Relaxed structures from a DFT study of Pb on Si's site at the Lomer edge dislocation in Si (Fd-3m)

They can include metastable forms and reference structures, such as a clean host or a free molecule. Learned potentials proposed many of the starting structures, and made any amorphous part.

The defect in the dipole's cell (PbSi559), relaxed in r2SCAN:
560
Lattice="19.118 -19.3038 -1.9265 19.1181 19.3038 1.9234 0 0 15.3992" pbc="T T T"
Si 19.2 -17.249 -0.001
Si 21.216 -15.868 -0.002
Si 17.39 -15.843 -0.001
Si 15.892 -11.681 -0.002
Si 19.625 -11.744 -0.002
Si 23.468 -11.735 -0.002
Si 12.128 -11.552 -0.002
Si 21.547 -10.351 -0.001
Si 25.448 -10.372 -0.002
Si 10.195 -10.289 -0.001
Si 14.051 -10.29 -0.002
Si 17.781 -10.321 -0.002
Si 8.274 -6.471 -0.001
Si 12.114 -6.471 -0.001
Si 15.824 -6.309 -0.002
Si 19.525 -6.198 -0.001
Si 23.378 -6.196 0.017
Si 31.303 -6.066 0.016
Si 27.354 -6.035 -0.009
Si 10.194 -5.237 -0.001
Si 6.492 -5.022 -0.001
Si 13.896 -5.022 -0.001
Si 17.574 -4.815 -0.002
Si 21.388 -4.81 0
Si 25.26 -4.773 0.014
Si 33.353 -4.747 0.003
Si 29.359 -4.608 0.018
Si 9.002 -1.244 -0.001
Si 11.383 -1.245 0
Si 5.413 -0.765 0
Si 14.971 -0.764 -0.001
Si 1.544 -0.709 0.001
Si 18.84 -0.708 0
Si 22.71 -0.667 0.003
Si 35.909 -0.666 -0.001
Si 31.97 -0.542 0.003
Si 26.612 -0.427 0.16
Si 18.849 -18.593 1.924
Si 17.578 -14.487 1.924
Si 21.394 -14.498 1.923
Si 19.529 -13.11 1.923
Si 23.395 -13.137 1.923
Si 15.826 -12.993 1.924
Si 10.195 -9.008 1.923
Si 14.052 -9.005 1.922
Si 17.78 -8.986 1.924
Si 21.541 -8.97 1.93
Si 25.449 -8.937 1.923
Si 29.314 -8.93 1.923
Si 8.263 -7.744 1.924
Si 12.127 -7.744 1.924
Si 15.895 -7.62 1.923
Si 19.624 -7.565 1.924
Si 23.456 -7.59 1.935
Si 27.377 -7.481 1.92
Si 10.194 -3.992 1.924
Si 6.584 -3.721 1.925
Si 13.804 -3.721 1.924
Si 17.385 -3.459 1.923
Si 21.209 -3.438 1.924
Si 25.154 -3.339 1.92
Si 33.469 -3.343 1.924
Si 29.319 -3.105 1.92
Si 8.505 -2.477 1.924
Si 11.882 -2.478 1.924
Si 4.988 -2.098 1.925
Si 15.399 -2.097 1.923
Si 19.193 -2.052 1.924
Si 23.048 -2.02 1.926
Si 35.573 -2.02 1.923
Si 31.574 -1.895 1.925
Si 7.939 1.895 1.925
Si 12.446 1.895 1.925
Si 3.939 2.021 1.925
Si 16.447 2.022 1.924
Si 20.303 2.058 1.924
Si 24.08 2.128 1.944
Si 34.522 2.102 1.923
Si 27.63 2.527 1.943
Si 30.999 2.481 1.924
Si 10.193 3.11 1.924
Si 6.044 3.343 1.924
Si 14.341 3.342 1.925
Si 18.286 3.438 1.924
Si 22.1 3.481 1.933
Si 25.691 3.739 1.928
Si 32.923 3.723 1.923
Si 29.329 4.02 1.935
Si 8.257 7.482 1.925
Si 12.132 7.481 1.925
Si 16.039 7.567 1.925
Si 19.878 7.567 1.924
Si 23.611 7.629 1.924
Si 27.381 7.752 1.923
Si 10.195 8.924 1.925
Si 14.06 8.929 1.925
Si 17.955 8.958 1.924
Si 21.722 8.989 1.924
Si 25.456 9.014 1.923
Si 23.683 12.995 1.923
Si 16.123 13.131 1.927
Si 19.982 13.109 1.924
Si 18.12 14.497 1.924
Si 21.932 14.489 1.923
Si 27.044 -1.882 1.966
Si 19.198 -17.25 3.848
Si 21.215 -15.868 3.848
Si 17.388 -15.844 3.847
Si 15.894 -11.68 3.849
Si 23.468 -11.735 3.848
Si 12.136 -11.539 3.849
Si 25.449 -10.371 3.848
Si 10.196 -10.285 3.849
Si 14.058 -10.282 3.849
Si 17.783 -10.321 3.849
Si 8.274 -6.47 3.849
Si 12.115 -6.47 3.849
Si 15.826 -6.309 3.849
Si 19.528 -6.196 3.848
Si 23.393 -6.17 3.848
Si 27.349 -6.033 3.845
Si 31.277 -6.038 3.847
Si 10.194 -5.237 3.849
Si 6.491 -5.022 3.849
Si 13.898 -5.022 3.849
Si 17.577 -4.815 3.848
Si 21.392 -4.808 3.848
Si 25.284 -4.738 3.845
Si 33.339 -4.741 3.848
Si 29.314 -4.57 3.845
Si 9.003 -1.244 3.849
Si 11.384 -1.245 3.849
Si 5.411 -0.765 3.85
Si 14.974 -0.765 3.848
Si 1.541 -0.709 3.85
Si 18.846 -0.709 3.849
Si 22.717 -0.664 3.85
Si 35.904 -0.666 3.847
Si 31.961 -0.541 3.848
Si 7.546 0.545 3.849
Si 12.84 0.545 3.849
Si 3.604 0.668 3.85
Si 16.782 0.669 3.848
Si 20.653 0.714 3.848
Si 34.096 0.767 3.847
Si 30.5 1.247 3.848
Si 28.117 1.254 3.847
Si 10.193 4.571 3.849
Si 6.169 4.74 3.849
Si 14.217 4.739 3.85
Si 18.109 4.809 3.849
Si 33.016 5.026 3.848
Si 8.231 6.034 3.849
Si 12.155 6.034 3.85
Si 16.109 6.166 3.85
Si 27.392 6.48 3.85
Si 21.724 10.324 3.848
Si 25.457 10.298 3.848
Si 19.88 11.743 3.849
Si 23.614 11.684 3.848
Si 22.12 15.844 3.849
Si 18.295 15.868 3.849
Si 20.311 17.251 3.849
Si 19.624 -11.747 3.851
Si 21.545 -10.356 3.853
Si 26.658 -0.537 3.873
Si 24.52 0.774 3.853
Si 21.918 4.832 3.855
Si 25.604 5.037 3.852
Si 29.322 5.26 3.858
Si 19.968 6.205 3.852
Si 23.675 6.321 3.851
Si 31.243 6.487 3.852
Si 17.958 10.347 3.85
Si 14.068 10.356 3.856
Si 16.042 11.731 3.852
Si 12.146 11.8 3.861
Si 18.849 -18.593 5.773
Si 17.576 -14.49 5.773
Si 21.394 -14.498 5.773
Si 19.527 -13.115 5.773
Si 23.396 -13.138 5.772
Si 15.826 -12.993 5.773
Si 10.195 -9.008 5.775
Si 14.053 -9.004 5.776
Si 17.782 -8.985 5.774
Si 21.548 -8.959 5.773
Si 25.448 -8.934 5.772
Si 29.312 -8.927 5.772
Si 8.263 -7.744 5.775
Si 12.127 -7.744 5.774
Si 15.896 -7.619 5.775
Si 19.626 -7.564 5.773
Si 23.467 -7.571 5.772
Si 27.375 -7.481 5.772
Si 10.194 -3.991 5.774
Si 6.583 -3.721 5.774
Si 13.805 -3.721 5.774
Si 17.388 -3.459 5.773
Si 21.214 -3.437 5.773
Si 25.162 -3.339 5.772
Si 33.464 -3.342 5.773
Si 29.315 -3.109 5.772
Si 8.505 -2.477 5.774
Si 11.883 -2.478 5.774
Si 4.987 -2.098 5.775
Si 15.4 -2.097 5.773
Si 19.196 -2.052 5.773
Si 23.053 -2.019 5.773
Si 35.569 -2.02 5.772
Si 27.058 -1.89 5.773
Si 31.568 -1.893 5.772
Si 7.939 1.894 5.774
Si 12.447 1.894 5.774
Si 3.938 2.021 5.774
Si 16.448 2.021 5.773
Si 20.305 2.057 5.773
Si 24.098 2.11 5.773
Si 34.519 2.1 5.771
Si 27.624 2.489 5.771
Si 31 2.481 5.773
Si 10.193 3.109 5.774
Si 6.044 3.342 5.774
Si 14.342 3.341 5.774
Si 18.288 3.437 5.773
Si 22.11 3.47 5.773
Si 25.699 3.73 5.772
Si 32.923 3.724 5.772
Si 29.316 4 5.772
Si 8.257 7.481 5.775
Si 12.13 7.481 5.775
Si 16.039 7.566 5.777
Si 19.875 7.571 5.774
Si 23.61 7.634 5.773
Si 27.381 7.756 5.773
Si 10.193 8.925 5.775
Si 14.061 8.926 5.779
Si 17.952 8.959 5.775
Si 21.72 8.991 5.773
Si 25.456 9.017 5.773
Si 23.681 12.996 5.773
Si 16.113 13.136 5.775
Si 19.977 13.11 5.774
Si 18.113 14.498 5.774
Si 21.929 14.489 5.773
Si 19.199 -17.25 7.698
Si 21.216 -15.868 7.697
Si 17.389 -15.844 7.698
Si 15.891 -11.682 7.699
Si 19.622 -11.747 7.695
Si 23.468 -11.736 7.697
Si 12.127 -11.552 7.699
Si 21.544 -10.356 7.693
Si 25.449 -10.371 7.696
Si 10.195 -10.289 7.699
Si 14.051 -10.291 7.699
Si 17.781 -10.322 7.698
Si 8.274 -6.47 7.7
Si 12.115 -6.47 7.699
Si 15.826 -6.308 7.699
Si 19.528 -6.196 7.698
Si 23.393 -6.17 7.697
Si 27.35 -6.033 7.699
Si 31.278 -6.038 7.698
Si 10.194 -5.237 7.699
Si 6.491 -5.021 7.699
Si 13.898 -5.022 7.699
Si 17.577 -4.814 7.698
Si 21.392 -4.808 7.697
Si 25.284 -4.739 7.698
Si 33.339 -4.741 7.697
Si 29.314 -4.571 7.699
Si 9.003 -1.244 7.699
Si 11.384 -1.245 7.699
Si 5.411 -0.765 7.699
Si 14.974 -0.765 7.698
Si 1.541 -0.709 7.699
Si 18.846 -0.709 7.698
Si 22.717 -0.664 7.696
Si 35.904 -0.666 7.696
Si 26.658 -0.537 7.674
Si 31.961 -0.541 7.696
Si 7.546 0.545 7.699
Si 12.84 0.545 7.699
Si 3.604 0.668 7.699
Si 16.782 0.669 7.698
Si 20.653 0.714 7.697
Si 24.52 0.774 7.693
Si 34.096 0.767 7.696
Si 30.5 1.248 7.697
Si 28.117 1.255 7.696
Si 10.193 4.57 7.699
Si 6.169 4.739 7.699
Si 14.217 4.739 7.699
Si 18.111 4.807 7.698
Si 21.919 4.831 7.692
Si 25.604 5.037 7.693
Si 33.016 5.026 7.696
Si 29.322 5.259 7.687
Si 8.231 6.033 7.699
Si 12.154 6.033 7.699
Si 16.111 6.162 7.699
Si 19.969 6.203 7.696
Si 23.676 6.32 7.695
Si 27.392 6.48 7.696
Si 31.243 6.487 7.691
Si 17.955 10.349 7.7
Si 21.723 10.325 7.699
Si 25.457 10.298 7.699
Si 14.059 10.367 7.699
Si 16.038 11.734 7.699
Si 19.878 11.744 7.699
Si 23.613 11.684 7.698
Si 12.132 11.82 7.699
Si 22.118 15.845 7.698
Si 18.292 15.869 7.699
Si 20.309 17.251 7.698
Si 18.853 -18.593 9.623
Si 17.576 -14.488 9.623
Si 21.394 -14.498 9.622
Si 19.528 -13.111 9.622
Si 23.395 -13.138 9.622
Si 15.823 -12.995 9.624
Si 10.194 -9.009 9.624
Si 14.05 -9.007 9.624
Si 17.78 -8.986 9.623
Si 21.541 -8.969 9.615
Si 25.449 -8.937 9.621
Si 29.314 -8.93 9.621
Si 8.262 -7.745 9.624
Si 12.126 -7.745 9.623
Si 15.893 -7.622 9.623
Si 19.624 -7.566 9.621
Si 23.456 -7.59 9.61
Si 27.377 -7.482 9.624
Si 10.194 -3.991 9.624
Si 6.584 -3.721 9.624
Si 13.804 -3.721 9.624
Si 17.385 -3.459 9.623
Si 21.209 -3.437 9.622
Si 25.154 -3.339 9.623
Si 33.47 -3.343 9.621
Si 29.32 -3.106 9.624
Si 8.505 -2.477 9.623
Si 11.882 -2.477 9.624
Si 4.988 -2.097 9.624
Si 15.399 -2.097 9.623
Si 19.194 -2.052 9.623
Si 23.048 -2.019 9.62
Si 35.573 -2.02 9.621
Si 27.044 -1.883 9.58
Si 31.574 -1.895 9.619
Si 7.939 1.895 9.624
Si 12.446 1.895 9.623
Si 3.939 2.021 9.624
Si 16.447 2.022 9.623
Si 20.304 2.057 9.622
Si 24.08 2.127 9.603
Si 34.522 2.101 9.62
Si 27.631 2.526 9.6
Si 30.999 2.481 9.622
Si 10.193 3.109 9.624
Si 6.044 3.342 9.624
Si 14.341 3.341 9.623
Si 18.287 3.437 9.623
Si 22.101 3.48 9.614
Si 25.691 3.739 9.617
Si 32.923 3.723 9.621
Si 29.329 4.019 9.61
Si 8.257 7.481 9.623
Si 12.131 7.481 9.623
Si 16.04 7.565 9.621
Si 19.878 7.566 9.623
Si 23.611 7.629 9.622
Si 27.381 7.752 9.622
Si 10.194 8.925 9.623
Si 14.062 8.926 9.619
Si 17.955 8.956 9.623
Si 21.722 8.988 9.622
Si 25.456 9.013 9.622
Si 23.681 12.996 9.623
Si 16.113 13.136 9.624
Si 19.977 13.11 9.623
Si 18.113 14.498 9.623
Si 21.929 14.489 9.623
Si 26.612 -0.429 11.388
Si 19.198 -17.25 11.548
Si 21.215 -15.868 11.547
Si 17.388 -15.844 11.548
Si 15.892 -11.682 11.548
Si 19.625 -11.744 11.547
Si 23.467 -11.736 11.547
Si 12.128 -11.552 11.548
Si 21.547 -10.351 11.546
Si 25.448 -10.372 11.547
Si 10.194 -10.289 11.548
Si 14.051 -10.291 11.548
Si 17.781 -10.321 11.548
Si 8.274 -6.471 11.549
Si 12.114 -6.471 11.548
Si 15.823 -6.31 11.548
Si 19.525 -6.198 11.546
Si 23.379 -6.195 11.529
Si 31.303 -6.066 11.529
Si 10.194 -5.237 11.549
Si 6.492 -5.022 11.549
Si 13.896 -5.022 11.548
Si 17.574 -4.815 11.547
Si 21.388 -4.81 11.545
Si 25.26 -4.772 11.529
Si 33.354 -4.747 11.542
Si 29.359 -4.609 11.525
Si 9.002 -1.244 11.548
Si 11.383 -1.244 11.549
Si 5.413 -0.765 11.549
Si 14.971 -0.764 11.548
Si 1.544 -0.709 11.549
Si 18.84 -0.708 11.547
Si 22.711 -0.667 11.544
Si 35.909 -0.666 11.545
Si 31.97 -0.542 11.541
Si 7.546 0.545 11.549
Si 12.839 0.546 11.548
Si 3.606 0.669 11.549
Si 16.778 0.669 11.547
Si 20.649 0.712 11.547
Si 24.489 0.804 11.52
Si 34.1 0.768 11.545
Si 30.498 1.243 11.545
Si 28.117 1.294 11.516
Si 10.193 4.571 11.548
Si 6.169 4.74 11.548
Si 14.217 4.739 11.548
Si 18.11 4.808 11.548
Si 21.923 4.825 11.548
Si 25.604 5.032 11.546
Si 33.013 5.022 11.547
Si 29.313 5.244 11.548
Si 8.231 6.034 11.548
Si 12.155 6.034 11.548
Si 16.109 6.166 11.548
Si 19.972 6.2 11.548
Si 23.676 6.317 11.547
Si 27.391 6.477 11.547
Si 31.234 6.477 11.548
Si 17.959 10.346 11.547
Si 21.725 10.322 11.547
Si 25.457 10.296 11.548
Si 14.068 10.356 11.542
Si 16.043 11.73 11.546
Si 19.881 11.742 11.547
Si 23.614 11.683 11.547
Si 12.146 11.8 11.537
Si 22.12 15.845 11.548
Si 18.295 15.868 11.548
Si 20.311 17.251 11.548
Si 27.355 -6.036 11.553
Si 18.853 -18.593 13.474
Si 17.577 -14.488 13.472
Si 21.394 -14.498 13.472
Si 19.529 -13.111 13.472
Si 23.395 -13.137 13.472
Si 15.824 -12.995 13.473
Si 10.195 -9.009 13.473
Si 14.05 -9.007 13.473
Si 17.781 -8.985 13.473
Si 21.547 -8.961 13.472
Si 25.447 -8.937 13.472
Si 29.316 -8.931 13.472
Si 8.263 -7.745 13.474
Si 12.126 -7.745 13.473
Si 15.893 -7.621 13.473
Si 19.625 -7.564 13.472
Si 23.465 -7.576 13.472
Si 27.377 -7.489 13.472
Si 10.192 -3.992 13.474
Si 6.586 -3.721 13.474
Si 13.799 -3.722 13.473
Si 17.372 -3.46 13.472
Si 25.008 -3.452 13.471
Si 21.18 -3.44 13.472
Si 33.526 -3.357 13.472
Si 29.551 -3.226 13.472
Si 8.506 -2.477 13.473
Si 11.879 -2.478 13.474
Si 4.992 -2.097 13.474
Si 15.391 -2.097 13.473
Si 19.175 -2.053 13.473
Si 23.011 -2.026 13.472
Si 35.602 -2.022 13.472
Pb 27.149 -1.92 13.475
Si 31.66 -1.905 13.472
Si 7.939 1.895 13.474
Si 12.446 1.895 13.474
Si 3.939 2.022 13.474
Si 16.447 2.022 13.473
Si 20.305 2.056 13.473
Si 24.097 2.113 13.473
Si 34.519 2.1 13.471
Si 27.614 2.483 13.47
Si 30.993 2.476 13.472
Si 10.193 3.11 13.474
Si 6.044 3.343 13.474
Si 14.341 3.342 13.474
Si 18.288 3.438 13.473
Si 22.11 3.469 13.473
Si 25.696 3.733 13.472
Si 32.918 3.719 13.472
Si 29.307 3.994 13.472
Si 8.257 7.482 13.473
Si 12.132 7.481 13.473
Si 16.039 7.567 13.473
Si 19.878 7.566 13.473
Si 23.611 7.629 13.472
Si 27.381 7.75 13.472
Si 10.195 8.924 13.473
Si 14.061 8.929 13.473
Si 17.955 8.957 13.473
Si 21.722 8.988 13.472
Si 25.457 9.013 13.472
Si 23.684 12.995 13.472
Si 16.123 13.131 13.471
Si 19.982 13.108 13.472
Si 18.121 14.497 13.473
Si 21.933 14.489 13.473
Si 7.546 0.545 15.399
Si 12.838 0.546 15.399
Si 3.606 0.669 15.4
Si 16.778 0.669 15.398
Si 20.649 0.713 15.398
Si 24.487 0.804 15.426
Si 34.101 0.768 15.398
Si 30.498 1.243 15.4
Si 28.117 1.296 15.425
Si 10.193 4.571 15.399
Si 6.169 4.74 15.399
Si 14.217 4.739 15.399
Si 18.11 4.808 15.398
Si 21.923 4.825 15.399
Si 25.604 5.033 15.398
Si 33.013 5.022 15.396
Si 29.313 5.244 15.396
Si 8.232 6.035 15.399
Si 12.156 6.034 15.399
Si 16.109 6.166 15.399
Si 19.972 6.2 15.398
Si 23.676 6.318 15.397
Si 27.391 6.477 15.398
Si 31.234 6.477 15.395
Si 17.958 10.347 15.398
Si 21.725 10.323 15.398
Si 25.457 10.296 15.397
Si 14.064 10.363 15.399
Si 16.042 11.732 15.399
Si 19.881 11.743 15.398
Si 23.614 11.683 15.397
Si 12.14 11.811 15.399
Si 22.128 15.844 15.398
Si 18.316 15.866 15.398
Si 20.323 17.251 15.398
